Relaxed structures from a DFT study of gaseous LaS; name: lanthanum monosulfide

They can include metastable forms and fragments. An ion may have rearranged or come apart. Learned potentials proposed many of the starting structures.

The neutral form of LaS (1 La and 1 S atoms, doublet), relaxed in ωB97X-D3(BJ):
2
pbc="F F F"
La 0.966 -0.224 -0.65
S -0.966 0.224 0.65

The cation of LaS (1 La and 1 S atoms, charge +1, singlet), relaxed in ωB97X-D3(BJ):
2
pbc="F F F"
La 0.953 -0.191 -0.631
S -0.953 0.191 0.631

The anion of LaS (1 La and 1 S atoms, charge -1, singlet), relaxed in ωB97X-D3(BJ):
2
pbc="F F F"
La 0.999 -0.201 -0.662
S -0.999 0.201 0.662
